Relaxed point defects in Y2Ge2O7 (Fd-3m)

Each is one defect in a periodic cell, named by the atoms that it adds and removes. Nearby atoms may have rearranged, and its site needn't be the most stable one. Unless it was free, the lattice is the bulk crystal's, which may come from another functional.

V in place of one Y atom (Ge32O112VY31, atomic moments summing to 1.9 μB), relaxed in r2SCAN:
176
Lattice="-9.9153 0 9.9153 0 9.9153 9.9153 -9.9153 9.9153 0" pbc="T T T"
Ge -2.472 2.449 0.021
Y -4.956 4.949 0.011
O -3.73 3.247 1.238
O -6.685 6.205 1.243
O -8.718 8.234 1.194
O -1.767 1.265 1.293
Y -0.057 2.401 2.414
Y -7.494 9.894 2.434
Ge -4.96 2.481 2.483
Ge -7.444 4.964 2.482
Y -2.478 4.953 2.482
Y -4.961 7.442 2.484
Ge -9.933 7.459 2.475
Ge -12.399 9.912 2.487
O -8.677 6.214 3.23
O -3.735 1.236 3.26
O -4.196 3.722 3.722
O -1.227 3.693 3.696
O -6.199 5.724 3.72
O -9.156 8.676 3.715
O -6.218 8.695 3.699
O -11.167 10.67 3.735
O -3.719 6.201 4.199
O -8.686 11.15 4.165
Y -14.863 9.914 4.949
Ge -7.44 2.484 4.957
Ge -4.958 4.962 4.961
Y -7.436 7.443 4.956
Ge -2.478 7.438 4.965
Ge -9.918 9.914 4.957
Y -4.963 9.916 4.958
Y -12.392 12.394 4.959
O -6.199 3.72 5.721
O -11.154 8.669 5.725
O -6.675 1.247 6.199
O -8.672 3.227 6.214
O -3.718 4.199 6.201
O -11.639 6.19 6.209
O -8.675 6.195 6.196
O -5.718 6.201 6.2
O -1.715 6.201 6.202
O -13.634 8.19 6.211
O -3.709 8.201 6.205
O -8.676 9.155 6.195
O -13.634 11.155 6.202
O -10.675 11.152 6.202
O -6.679 11.153 6.191
O -8.678 13.149 6.191
O -6.19 8.677 6.679
O -11.155 13.637 6.677
Ge -9.921 2.483 7.448
Y -7.428 4.962 7.44
Ge -2.478 4.968 7.441
Ge -14.874 7.429 7.444
Y -9.917 7.433 7.438
Ge -4.942 7.439 7.443
Y -0.013 7.438 7.449
Ge -17.328 9.914 7.415
Y -12.395 9.913 7.438
Ge -7.435 9.915 7.436
Y -14.866 12.403 7.442
Ge -9.916 12.395 7.437
Y -4.955 12.387 7.436
Y -7.439 14.87 7.43
Y -2.444 9.924 7.484
O -8.676 1.209 8.227
O -13.646 6.181 8.213
O -3.714 6.2 8.201
O -8.673 11.156 8.201
O -9.15 3.714 8.675
O -6.197 3.718 8.687
O -11.155 5.716 8.681
O -6.191 6.681 8.679
O -14.113 8.671 8.683
O -11.157 8.673 8.68
O -8.2 8.674 8.675
O -4.166 8.679 8.686
O -16.106 10.673 8.666
O -6.191 10.675 8.675
O -11.155 11.632 8.68
O -13.151 13.636 8.678
O -9.154 13.639 8.675
O -6.194 13.635 8.675
O -11.151 15.657 8.68
O -1.094 8.786 8.777
O -8.675 6.193 9.156
O -13.635 11.155 9.158
O -3.709 11.151 9.155
O -8.678 16.12 9.15
Ge -9.915 4.952 9.918
Y -4.94 4.977 9.905
Y -12.395 7.433 9.922
Ge -7.436 7.435 9.917
Ge -14.877 9.915 9.916
Y -9.915 9.915 9.916
Ge -4.956 9.914 9.919
Y -17.356 12.396 9.931
Ge -12.395 12.395 9.918
Y -7.436 12.396 9.918
Ge -9.918 14.877 9.916
Ge -7.457 17.352 9.927
Y -12.324 17.429 9.979
O -11.158 3.712 10.671
O -16.127 8.676 10.669
O -6.2 8.676 10.676
O -11.156 13.635 10.677
O -18.694 11.047 10.997
O -15.655 11.154 11.149
O -13.61 16.136 11.145
O -8.679 4.173 11.153
O -13.637 6.198 11.162
O -10.677 6.191 11.158
O -6.676 6.194 11.157
O -8.679 8.198 11.156
O -13.643 9.155 11.16
O -3.736 9.159 11.171
O -11.634 11.155 11.161
O -8.678 11.156 11.157
O -5.722 11.159 11.154
O -13.637 13.155 11.156
O -8.679 14.113 11.155
O -10.672 16.11 11.162
O -11.16 8.673 11.634
O -16.115 13.63 11.631
O -6.205 13.638 11.639
O -11.215 18.551 11.693
Ge -9.918 7.434 12.396
Y -4.958 7.435 12.394
Ge -12.397 9.914 12.398
Y -7.436 9.916 12.396
Ge -14.881 12.391 12.395
Y -9.92 12.396 12.396
Ge -17.355 14.862 12.395
Y -12.396 14.876 12.395
O -8.677 6.193 13.153
O -13.638 11.153 13.156
O -11.155 6.673 13.638
O -13.156 8.675 13.637
O -9.156 8.674 13.636
O -6.202 8.674 13.636
O -11.158 10.674 13.641
O -16.12 11.629 13.625
O -6.207 11.637 13.634
O -18.115 13.629 13.629
O -14.113 13.629 13.636
O -11.16 13.63 13.639
O -8.209 13.643 13.642
O -16.114 15.631 13.634
O -11.152 16.578 13.651
O -13.176 18.591 13.655
O -8.681 11.158 14.114
O -13.638 16.107 14.114
Y -7.442 7.427 14.868
Ge -9.915 9.915 14.877
Ge -17.357 12.389 14.857
Y -12.4 12.386 14.875
Y -19.82 14.854 14.859
Ge -14.877 14.867 14.875
Y -9.923 14.882 14.869
Ge -12.398 17.346 14.878
O -16.114 13.627 15.633
O -11.149 8.675 15.654
O -8.667 9.158 16.11
O -13.617 11.135 16.13
O -10.67 11.153 16.126
O -13.636 14.105 16.118
O -18.603 16.114 16.116
O -15.637 16.107 16.117
O -11.159 13.622 16.603
O -16.114 18.582 16.592
Ge -12.398 14.864 17.362
O -11.084 11.574 18.643
O -13.136 13.606 18.591
O -16.135 16.607 18.589
O -18.155 18.64 18.601
V -9.674 9.951 19.549
